Relaxed structures from a DFT study of Si on C's site next to a vacancy of C in SiC (P63mc); 4H polytype, on the quasi-cubic site of C and the quasi-cubic site of C

They can include metastable forms, forms that only their symmetry keeps from distorting, and reference structures, such as a clean host or a free molecule. Many lattices were held, and may come from another functional. Learned potentials proposed many of the starting structures, and made any amorphous part.

A supercell with the defect (78 C and 81 Si atoms, charge -1, net moment 1 μB), relaxed in HSE06:
159
Lattice="-6.1558 10.6622 0 7.6948 -2.6655 -10.0772 -12.3116 -5.3311 0" pbc="T T T"
Si 1.533 -2.665 -10.074
Si 4.622 -2.656 -10.073
Si 6.151 -0.024 -10.073
Si -1.529 2.679 -10.076
Si -10.694 2.629 -10.015
Si -3.238 -5.55 -8.181
C -6.262 -5.333 -8.184
C -7.696 -2.668 -8.188
C -1.545 -2.664 -8.182
C 1.51 -2.662 -8.184
C -4.653 -2.633 -8.186
C 4.544 -2.639 -8.191
C -9.208 -0.016 -8.197
C -6.142 -0.016 -8.192
C -3.075 0.007 -8.187
C -0.018 0.016 -8.191
C 3.013 0.025 -8.195
C -7.602 2.596 -8.203
C -4.588 2.663 -8.187
C -1.516 2.708 -8.187
C 1.531 2.699 -8.192
C -6.091 5.328 -8.185
C -3.051 5.344 -8.19
C 0.055 5.456 -8.184
Si -7.688 -0.89 -7.563
Si -4.626 -0.879 -7.558
Si -1.542 -0.881 -7.561
Si 1.505 -0.883 -7.563
Si 4.526 -0.865 -7.57
Si -6.117 1.735 -7.56
Si -9.245 1.81 -7.649
Si -3.056 1.791 -7.561
Si 0.005 1.798 -7.565
Si 3.061 1.798 -7.567
Si -4.569 4.442 -7.558
Si -1.497 4.504 -7.56
Si 1.553 4.489 -7.566
Si -3.102 7.116 -7.56
Si -6.169 -3.57 -7.548
Si -0.014 -3.564 -7.548
Si -3.125 -3.444 -7.486
Si -7.504 4.311 -7.484
Si 0 7.297 -7.502
Si -5.029 -6.597 -7.44
C -7.713 -6.22 -5.671
C -6.157 -3.559 -5.654
C -9.239 -3.55 -5.672
C -10.773 -0.876 -5.672
C -7.694 -0.889 -5.667
C -4.621 -0.89 -5.659
C -1.546 -0.889 -5.67
C 1.527 -0.889 -5.671
C -9.235 1.787 -5.676
C -6.147 1.767 -5.662
C -3.076 1.776 -5.669
C 0 1.782 -5.674
C -4.607 4.441 -5.66
C -1.535 4.448 -5.668
C -6.166 7.102 -5.653
C -3.089 7.109 -5.664
C -3.087 -3.53 -5.608
C -12.337 1.771 -5.614
C -10.828 4.421 -5.581
C -7.658 4.417 -5.605
Si -9.23 0.019 -5.06
Si -0.009 0.003 -5.054
Si 3.073 0 -5.055
Si -1.54 2.668 -5.054
Si 1.538 2.678 -5.056
Si -9.246 5.317 -5.055
Si -6.177 -5.333 -5.011
Si -7.694 -2.665 -5.05
Si -4.628 -2.659 -5.015
Si -1.542 -2.658 -5.021
Si -6.157 -0.002 -5.036
Si -3.08 0 -5.04
Si -10.778 2.647 -5.001
Si -7.692 2.642 -5.025
Si -4.614 2.663 -5.04
Si -6.141 5.328 -5.013
Si -3.071 5.335 -5.04
Si -0.002 5.338 -5.039
Si -4.622 7.998 -5.042
Si -1.552 7.999 -5.028
C -9.222 -5.34 -3.18
C -10.776 -2.664 -3.167
C -7.689 -2.669 -3.164
C -12.31 0.002 -3.156
C -9.234 0.007 -3.166
C -3.079 0 -3.151
C -0.008 -0.007 -3.179
C -4.619 2.665 -3.15
C -1.548 2.658 -3.171
C -9.232 5.327 -3.151
C -3.074 5.329 -3.151
C -4.612 7.996 -3.158
C -4.622 -2.663 -3.132
C -6.158 -0.002 -3.145
C -13.853 2.667 -3.141
C -10.77 2.653 -3.116
C -7.694 2.658 -3.134
C -12.323 5.334 -3.127
C -6.148 5.336 -3.132
C -7.694 8.001 -3.143
Si -10.767 -4.471 -2.581
Si -12.335 -1.77 -2.56
Si -9.218 -1.767 -2.561
Si -7.699 -4.441 -2.52
Si -6.158 -1.777 -2.513
Si -3.076 -1.773 -2.515
Si -13.847 0.888 -2.521
Si -10.771 0.879 -2.512
Si -7.698 0.886 -2.514
Si -4.617 0.889 -2.517
Si -1.532 0.884 -2.516
Si -15.388 3.555 -2.523
Si -12.311 3.553 -2.511
Si -9.232 3.554 -2.511
Si -6.157 3.556 -2.516
Si -3.077 3.55 -2.521
Si -10.772 6.217 -2.517
Si -7.694 6.227 -2.514
Si -4.608 6.223 -2.515
Si -6.149 8.884 -2.526
C -10.736 -4.489 -0.73
C -12.348 -1.768 -0.686
C -9.203 -1.764 -0.677
C -6.135 8.866 -0.655
C -6.152 -1.775 -0.618
C -13.847 0.884 -0.625
C -10.773 0.881 -0.615
C -7.701 0.889 -0.616
C -4.622 0.893 -0.623
C -1.519 0.874 -0.619
C -15.379 3.549 -0.629
C -3.08 3.547 -0.627
C -12.308 3.553 -0.617
C -9.233 3.563 -0.615
C -6.163 3.563 -0.623
C -13.836 6.221 -0.627
C -10.764 6.225 -0.621
C -7.691 6.239 -0.615
C -4.604 6.214 -0.624
C -9.227 8.896 -0.621
Si -10.774 -2.691 -0.258
Si -7.69 -2.671 -0.003
Si -12.315 -0.012 -0.004
Si -9.241 -0.01 0
Si -13.847 2.659 -0.003
Si -10.771 2.664 0
Si -7.7 2.67 -0.002
Si -4.629 2.671 -0.006
Si -15.371 5.327 -0.013
Si -12.302 5.332 0
Si -6.154 5.344 -0.004
Si -3.073 5.322 -0.001
Si -10.762 8.004 -0.002
Si -7.672 8.032 0.001
Si -4.609 7.991 -0.006
